Relaxed structures from a DFT study of Pd on Au's site at the top of the slip by 1/6[11-2] on (111) in Au (Fm-3m)

They can include metastable forms and reference structures, such as a clean host or a free molecule. Learned potentials proposed many of the starting structures, and made any amorphous part.

A guest at one site (Au107Pd), relaxed in r2SCAN with the slip held:
108
Lattice="8.7494 -5.0515 0 0 10.1029 0 0.802 0.4631 21.5242" pbc="T T T"
Au 5.832 -1.683 1.144
Au 8.749 -1.684 1.144
Au 1.458 0.842 1.145
Au 4.374 0.842 1.144
Au 7.291 0.842 1.144
Au 2.916 3.367 1.144
Au 5.834 3.368 1.144
Au 8.75 3.368 1.144
Au 1.458 5.892 1.144
Au 4.375 5.893 1.144
Au 7.292 5.893 1.144
Au 2.916 8.419 1.144
Au 8.75 -3.368 3.529
Au 4.371 -0.84 3.53
Au 7.29 -0.842 3.526
Au 2.916 1.683 3.529
Au 5.834 1.685 3.526
Au 8.75 1.683 3.527
Au 1.458 4.205 3.53
Au 4.376 4.21 3.526
Au 7.295 4.212 3.531
Au 2.916 6.734 3.526
Au 5.833 6.736 3.527
Au 1.458 9.262 3.529
Au 7.29 -2.525 5.907
Au 2.904 0.007 5.923
Au 5.829 0.002 5.908
Au 8.75 -0.004 5.908
Au 1.458 2.512 5.923
Au 4.376 2.526 5.906
Au 7.294 2.528 5.909
Au 2.916 5.047 5.908
Au 5.837 5.053 5.909
Au 8.762 5.059 5.925
Au 1.459 7.576 5.907
Au 4.372 7.579 5.908
Au 5.832 -1.684 8.292
Au 8.759 -1.702 8.291
Pd 1.459 0.843 8.29
Au 4.35 0.84 8.293
Au 7.29 0.843 8.293
Au 2.902 3.348 8.293
Au 5.833 3.368 8.294
Au 8.765 3.387 8.293
Au 1.458 5.893 8.292
Au 4.375 5.892 8.293
Au 7.316 5.898 8.293
Au 2.905 8.437 8.291
Au 6.637 -2.903 10.743
Au 2.253 -0.371 10.723
Au 5.174 -0.379 10.742
Au 8.095 -0.38 10.74
Au 0.805 2.137 10.723
Au 3.71 2.142 10.736
Au 6.636 2.148 10.744
Au 2.259 4.67 10.742
Au 5.178 4.673 10.744
Au 8.103 4.678 10.736
Au 0.804 7.199 10.743
Au 3.718 7.201 10.74
Au 5.178 -2.064 13.132
Au 8.097 -2.063 13.13
Au 0.804 0.464 13.128
Au 3.717 0.462 13.13
Au 6.634 0.462 13.132
Au 2.258 2.988 13.13
Au 5.173 2.987 13.128
Au 8.093 2.991 13.131
Au 0.802 5.516 13.132
Au 3.717 5.515 13.132
Au 6.636 5.513 13.131
Au 2.262 8.043 13.13
Au 8.094 -3.747 15.514
Au 3.719 -1.221 15.515
Au 6.635 -1.221 15.515
Au 2.261 1.305 15.514
Au 5.177 1.305 15.515
Au 8.093 1.305 15.515
Au 0.802 3.831 15.515
Au 3.718 3.831 15.515
Au 6.633 3.83 15.513
Au 2.26 6.357 15.515
Au 5.177 6.356 15.515
Au 0.802 8.883 15.514
Au 6.635 -2.905 17.898
Au 2.26 -0.379 17.898
Au 5.177 -0.379 17.9
Au 8.093 -0.379 17.899
Au 0.802 2.147 17.898
Au 3.718 2.147 17.899
Au 6.635 2.147 17.899
Au 2.26 4.673 17.9
Au 5.177 4.673 17.899
Au 8.093 4.673 17.898
Au 0.802 7.199 17.898
Au 3.718 7.198 17.899
Au 5.177 -2.063 20.283
Au 8.093 -2.063 20.283
Au 0.802 0.463 20.283
Au 3.718 0.463 20.284
Au 6.635 0.463 20.284
Au 2.26 2.988 20.284
Au 5.177 2.989 20.284
Au 8.093 2.989 20.283
Au 0.802 5.515 20.283
Au 3.719 5.514 20.284
Au 6.635 5.514 20.283
Au 2.26 8.04 20.283

A guest at one site (Au107Pd), relaxed in r2SCAN with the slip held:
108
Lattice="8.7494 -5.0515 0 0 10.1029 0 0.802 0.4631 21.5242" pbc="T T T"
Au 5.832 -1.685 1.145
Au 8.749 -1.683 1.146
Au 1.462 0.844 1.149
Au 4.375 0.843 1.149
Au 7.287 0.844 1.149
Au 2.917 3.367 1.149
Au 5.832 3.367 1.149
Au 8.75 3.369 1.145
Au 1.457 5.894 1.145
Au 4.375 5.889 1.149
Au 7.292 5.894 1.145
Au 2.917 8.418 1.146
Au 8.753 -3.366 3.527
Au 4.375 -0.843 3.525
Au 7.287 -0.84 3.527
Au 2.928 1.691 3.542
Au 5.821 1.691 3.542
Au 8.746 1.685 3.527
Au 1.457 4.21 3.525
Au 4.375 4.196 3.542
Au 7.293 4.21 3.525
Au 2.917 6.731 3.527
Au 5.832 6.731 3.527
Au 1.462 9.263 3.527
Au 7.291 -2.525 5.903
Au 2.928 0.02 5.903
Au 5.821 0.021 5.903
Au 8.749 0 5.903
Au 1.481 2.526 5.903
Pd 4.374 2.525 5.899
Au 7.268 2.526 5.903
Au 2.929 5.031 5.903
Au 5.822 5.032 5.903
Au 8.749 5.051 5.903
Au 1.458 7.577 5.903
Au 4.375 7.577 5.903
Au 5.832 -1.68 8.286
Au 8.754 -1.686 8.288
Au 1.457 0.841 8.29
Au 7.293 0.84 8.289
Au 4.376 0.857 8.271
Au 2.931 3.361 8.271
Au 5.819 3.36 8.27
Au 8.745 3.365 8.288
Au 1.461 5.89 8.286
Au 4.374 5.896 8.289
Au 7.287 5.891 8.288
Au 2.917 8.424 8.288
Au 6.634 -2.904 10.741
Au 2.26 -0.379 10.743
Au 5.175 -0.376 10.737
Au 8.093 -0.379 10.741
Au 0.802 2.147 10.743
Au 3.719 2.147 10.736
Au 6.635 2.15 10.738
Au 2.262 4.669 10.737
Au 5.179 4.671 10.738
Au 8.093 4.673 10.741
Au 0.802 7.197 10.741
Au 3.719 7.198 10.741
Au 5.176 -2.062 13.133
Au 8.093 -2.062 13.133
Au 0.801 0.463 13.134
Au 3.719 0.464 13.132
Au 6.635 0.463 13.131
Au 2.261 2.989 13.132
Au 5.177 2.989 13.131
Au 8.093 2.989 13.133
Au 0.802 5.514 13.133
Au 3.719 5.514 13.131
Au 6.635 5.515 13.133
Au 2.26 8.04 13.133
Au 8.093 -3.746 15.518
Au 3.719 -1.221 15.517
Au 6.635 -1.221 15.517
Au 2.26 1.305 15.517
Au 5.177 1.305 15.517
Au 8.093 1.305 15.518
Au 0.802 3.831 15.517
Au 3.719 3.831 15.517
Au 6.635 3.83 15.517
Au 2.26 6.356 15.517
Au 5.177 6.356 15.518
Au 0.802 8.882 15.518
Au 6.635 -2.905 17.902
Au 2.26 -0.379 17.902
Au 5.177 -0.379 17.902
Au 8.093 -0.379 17.901
Au 0.802 2.147 17.902
Au 3.719 2.147 17.902
Au 6.634 2.147 17.902
Au 2.26 4.673 17.902
Au 5.177 4.672 17.902
Au 8.093 4.673 17.902
Au 0.802 7.198 17.902
Au 3.718 7.199 17.901
Au 5.177 -2.064 20.287
Au 8.093 -2.063 20.286
Au 0.803 0.463 20.287
Au 3.719 0.463 20.287
Au 6.635 0.463 20.287
Au 2.261 2.989 20.287
Au 5.177 2.989 20.288
Au 8.093 2.989 20.287
Au 0.801 5.515 20.287
Au 3.718 5.514 20.287
Au 6.635 5.514 20.287
Au 2.26 8.04 20.286

A guest at one site (Au107Pd), relaxed in r2SCAN with the slip held:
108
Lattice="8.7494 -5.0515 0 0 10.1029 0 0.802 0.4631 21.5242" pbc="T T T"
Au 5.829 -1.681 1.146
Au 8.748 -1.683 1.144
Au 7.287 0.844 1.146
Au 5.834 3.369 1.143
Au 8.753 3.37 1.146
Au 1.459 5.889 1.146
Au 4.374 5.889 1.146
Au 7.295 5.895 1.146
Au 2.917 8.418 1.144
Au 1.47 0.849 1.162
Au 4.362 0.849 1.162
Au 2.917 3.353 1.162
Au 8.772 -3.368 3.522
Au 4.363 -0.822 3.521
Au 7.291 -0.842 3.521
Pd 2.916 1.684 3.521
Au 5.81 1.684 3.521
Au 8.75 1.684 3.522
Au 1.47 4.189 3.521
Au 4.364 4.19 3.521
Au 7.291 4.21 3.521
Au 2.916 6.735 3.521
Au 5.833 6.736 3.522
Au 1.469 9.281 3.522
Au 7.295 -2.527 5.897
Au 2.916 0.015 5.881
Au 5.834 -0.001 5.899
Au 8.753 -0.003 5.897
Au 1.471 2.518 5.881
Au 4.362 2.519 5.881
Au 7.288 2.524 5.897
Au 5.829 5.049 5.897
Au 2.916 5.053 5.899
Au 8.748 5.05 5.899
Au 1.459 7.581 5.897
Au 4.374 7.582 5.897
Au 5.835 -1.684 8.288
Au 8.754 -1.686 8.283
Au 1.458 0.842 8.284
Au 4.374 0.842 8.284
Au 7.292 0.84 8.287
Au 2.917 3.367 8.284
Au 5.828 3.365 8.283
Au 8.748 3.368 8.288
Au 1.459 5.895 8.288
Au 4.374 5.895 8.287
Au 7.291 5.892 8.288
Au 2.917 8.424 8.283
Au 6.634 -2.905 10.743
Au 2.26 -0.378 10.741
Au 5.177 -0.378 10.742
Au 8.093 -0.38 10.742
Au 0.803 2.147 10.741
Au 3.718 2.147 10.741
Au 6.635 2.148 10.742
Au 2.261 4.673 10.742
Au 5.178 4.672 10.742
Au 8.093 4.672 10.743
Au 0.802 7.198 10.743
Au 3.718 7.199 10.742
Au 5.176 -2.063 13.135
Au 8.093 -2.063 13.135
Au 0.802 0.463 13.135
Au 3.719 0.463 13.135
Au 6.635 0.463 13.136
Au 2.26 2.989 13.135
Au 5.176 2.989 13.135
Au 8.093 2.989 13.136
Au 0.802 5.514 13.135
Au 3.719 5.514 13.136
Au 6.635 5.515 13.136
Au 2.26 8.04 13.135
Au 8.093 -3.746 15.52
Au 3.719 -1.221 15.52
Au 6.635 -1.221 15.519
Au 2.26 1.305 15.52
Au 5.176 1.305 15.52
Au 8.093 1.305 15.52
Au 0.802 3.831 15.52
Au 3.718 3.83 15.52
Au 6.635 3.831 15.52
Au 2.26 6.357 15.519
Au 5.177 6.356 15.52
Au 0.802 8.882 15.52
Au 6.635 -2.905 17.904
Au 2.261 -0.379 17.905
Au 5.177 -0.379 17.905
Au 8.092 -0.378 17.905
Au 0.803 2.147 17.905
Au 3.718 2.147 17.906
Au 6.635 2.147 17.905
Au 2.26 4.672 17.905
Au 5.177 4.672 17.905
Au 8.094 4.673 17.905
Au 0.802 7.198 17.904
Au 3.718 7.197 17.905
Au 5.176 -2.064 20.288
Au 8.093 -2.061 20.288
Au 0.806 0.465 20.292
Au 3.719 0.464 20.292
Au 6.631 0.465 20.292
Au 2.261 2.988 20.292
Au 5.176 2.988 20.291
Au 8.094 2.99 20.287
Au 0.801 5.515 20.288
Au 3.718 5.51 20.292
Au 6.636 5.515 20.287
Au 2.261 8.039 20.288

A guest at one site (Au107Pd), relaxed in r2SCAN with the slip held:
108
Lattice="8.7494 -5.0515 0 0 10.1029 0 0.802 0.4631 21.5242" pbc="T T T"
Au 5.833 -1.684 1.14
Au 8.761 -1.704 1.14
Pd 1.458 0.842 1.14
Au 4.352 0.842 1.14
Au 7.291 0.842 1.14
Au 2.905 3.348 1.14
Au 5.833 3.368 1.14
Au 8.761 3.387 1.14
Au 1.458 5.893 1.14
Au 4.375 5.894 1.14
Au 7.314 5.893 1.14
Au 2.905 8.44 1.14
Au 8.762 -3.375 3.5
Au 4.376 -0.843 3.517
Au 7.295 -0.844 3.515
Au 2.904 1.677 3.5
Au 5.829 1.682 3.516
Au 8.75 1.688 3.515
Au 1.458 4.211 3.517
Au 4.371 4.207 3.516
Au 7.29 4.209 3.518
Au 2.916 6.74 3.515
Au 5.837 6.734 3.515
Au 1.458 9.275 3.5
Au 7.295 -2.528 5.894
Au 2.916 0 5.894
Au 5.833 -0.001 5.897
Au 8.75 0.001 5.898
Au 1.458 2.525 5.894
Au 4.371 2.523 5.894
Au 7.29 2.526 5.898
Au 2.916 5.053 5.897
Au 5.832 5.051 5.898
Au 8.75 5.052 5.894
Au 1.458 7.582 5.894
Au 4.376 7.577 5.898
Au 5.834 -1.684 8.288
Au 8.749 -1.684 8.288
Au 1.458 0.842 8.287
Au 4.374 0.842 8.288
Au 7.291 0.842 8.289
Au 2.916 3.367 8.288
Au 5.832 3.367 8.288
Au 8.749 3.368 8.288
Au 1.459 5.894 8.288
Au 4.375 5.893 8.289
Au 7.291 5.893 8.288
Au 2.916 8.419 8.288
Au 6.635 -2.904 10.745
Au 2.26 -0.379 10.744
Au 5.176 -0.379 10.746
Au 8.093 -0.379 10.745
Au 0.802 2.146 10.744
Au 3.719 2.147 10.746
Au 6.635 2.147 10.745
Au 2.26 4.672 10.746
Au 5.177 4.673 10.745
Au 8.093 4.673 10.745
Au 0.802 7.198 10.745
Au 3.719 7.198 10.745
Au 5.177 -2.063 13.138
Au 8.093 -2.063 13.138
Au 0.802 0.463 13.138
Au 3.718 0.463 13.139
Au 6.635 0.463 13.138
Au 2.26 2.988 13.139
Au 5.177 2.989 13.138
Au 8.093 2.989 13.138
Au 0.802 5.515 13.138
Au 3.718 5.514 13.138
Au 6.635 5.515 13.138
Au 2.26 8.04 13.138
Au 8.094 -3.746 15.523
Au 3.718 -1.221 15.523
Au 6.634 -1.22 15.523
Au 2.26 1.305 15.525
Au 5.176 1.305 15.523
Au 8.093 1.305 15.523
Au 0.802 3.83 15.523
Au 3.718 3.83 15.523
Au 6.636 3.831 15.523
Au 2.26 6.355 15.523
Au 5.177 6.357 15.523
Au 0.802 8.883 15.523
Au 6.634 -2.903 17.906
Au 2.26 -0.378 17.91
Au 5.173 -0.377 17.91
Au 8.092 -0.379 17.906
Au 0.803 2.147 17.91
Au 3.718 2.146 17.91
Au 6.636 2.148 17.905
Au 2.26 4.668 17.91
Au 5.178 4.673 17.905
Au 8.097 4.675 17.91
Au 0.803 7.197 17.906
Au 3.718 7.197 17.906
Au 5.173 -2.06 20.288
Au 8.092 -2.062 20.287
Au 0.814 0.47 20.304
Au 3.706 0.47 20.304
Au 6.631 0.465 20.288
Au 2.26 2.975 20.304
Au 5.178 2.99 20.286
Au 8.097 2.991 20.288
Au 0.802 5.51 20.288
Au 3.718 5.51 20.288
Au 6.639 5.516 20.288
Au 2.26 8.039 20.287

A guest at one site (Au107Pd), relaxed in r2SCAN with the slip held:
108
Lattice="8.7494 -5.0515 0 0 10.1029 0 0.802 0.4631 21.5242" pbc="T T T"
Au 5.837 -1.686 1.134
Au 8.749 -1.682 1.135
Au 1.446 0.835 1.118
Au 4.371 0.84 1.134
Au 7.292 0.846 1.134
Au 2.913 3.365 1.134
Au 5.831 3.367 1.136
Au 8.749 3.382 1.118
Au 1.458 5.898 1.134
Au 4.379 5.892 1.134
Au 7.303 5.886 1.118
Au 2.918 8.418 1.135
Au 8.749 -3.369 3.512
Au 4.375 -0.843 3.516
Au 7.292 -0.841 3.516
Au 2.912 1.682 3.512
Au 5.832 1.684 3.516
Au 8.75 1.688 3.512
Au 1.457 4.211 3.516
Au 4.374 4.209 3.516
Au 7.292 4.21 3.512
Au 2.918 6.735 3.516
Au 5.837 6.733 3.512
Au 1.457 9.261 3.512
Au 7.291 -2.526 5.899
Au 2.916 0 5.898
Au 5.833 0 5.899
Au 8.75 0.001 5.898
Au 1.458 2.525 5.898
Au 4.374 2.525 5.899
Au 7.291 2.526 5.898
Au 2.916 5.051 5.899
Au 5.833 5.051 5.898
Au 8.749 5.051 5.897
Au 1.458 7.577 5.899
Au 4.376 7.577 5.898
Au 5.833 -1.684 8.292
Au 8.75 -1.684 8.292
Au 1.458 0.842 8.291
Au 4.375 0.842 8.292
Au 7.291 0.842 8.291
Au 2.917 3.367 8.292
Au 5.833 3.368 8.291
Au 8.75 3.368 8.291
Au 1.458 5.893 8.292
Au 4.374 5.893 8.291
Au 7.292 5.893 8.291
Au 2.917 8.419 8.292
Au 6.635 -2.905 10.748
Au 2.26 -0.379 10.749
Au 5.177 -0.379 10.749
Au 8.093 -0.379 10.748
Au 0.802 2.146 10.749
Au 3.719 2.147 10.749
Au 6.635 2.147 10.748
Au 2.26 4.673 10.749
Au 5.177 4.672 10.748
Au 8.093 4.673 10.749
Au 0.802 7.198 10.748
Au 3.719 7.198 10.748
Au 5.176 -2.062 13.142
Au 8.093 -2.063 13.141
Au 0.802 0.463 13.143
Au 3.718 0.463 13.142
Au 6.635 0.463 13.141
Au 2.26 2.988 13.142
Au 5.178 2.989 13.141
Au 8.094 2.989 13.142
Au 0.802 5.513 13.142
Au 3.719 5.515 13.141
Au 6.635 5.515 13.142
Au 2.26 8.04 13.141
Au 8.094 -3.747 15.528
Au 3.715 -1.219 15.528
Au 6.634 -1.221 15.524
Au 2.259 1.304 15.528
Au 5.177 1.306 15.524
Au 8.094 1.304 15.524
Au 0.802 3.826 15.528
Au 3.72 3.831 15.524
Au 6.639 3.833 15.528
Au 2.26 6.355 15.524
Au 5.176 6.358 15.524
Au 0.802 8.883 15.528
Au 6.634 -2.904 17.905
Au 2.248 -0.372 17.922
Au 5.173 -0.377 17.906
Au 8.093 -0.383 17.906
Au 0.802 2.133 17.922
Au 3.72 2.148 17.904
Au 6.638 2.149 17.906
Au 2.26 4.668 17.906
Au 5.18 4.675 17.906
Au 8.105 4.68 17.922
Au 0.802 7.197 17.905
Au 3.715 7.201 17.906
Au 5.177 -2.063 20.282
Au 8.105 -2.083 20.282
Pd 0.802 0.463 20.282
Au 3.696 0.463 20.282
Au 6.635 0.463 20.282
Au 2.249 2.969 20.282
Au 5.177 2.989 20.282
Au 8.104 3.008 20.282
Au 0.802 5.515 20.282
Au 3.718 5.515 20.282
Au 6.658 5.514 20.282
Au 2.248 8.061 20.282
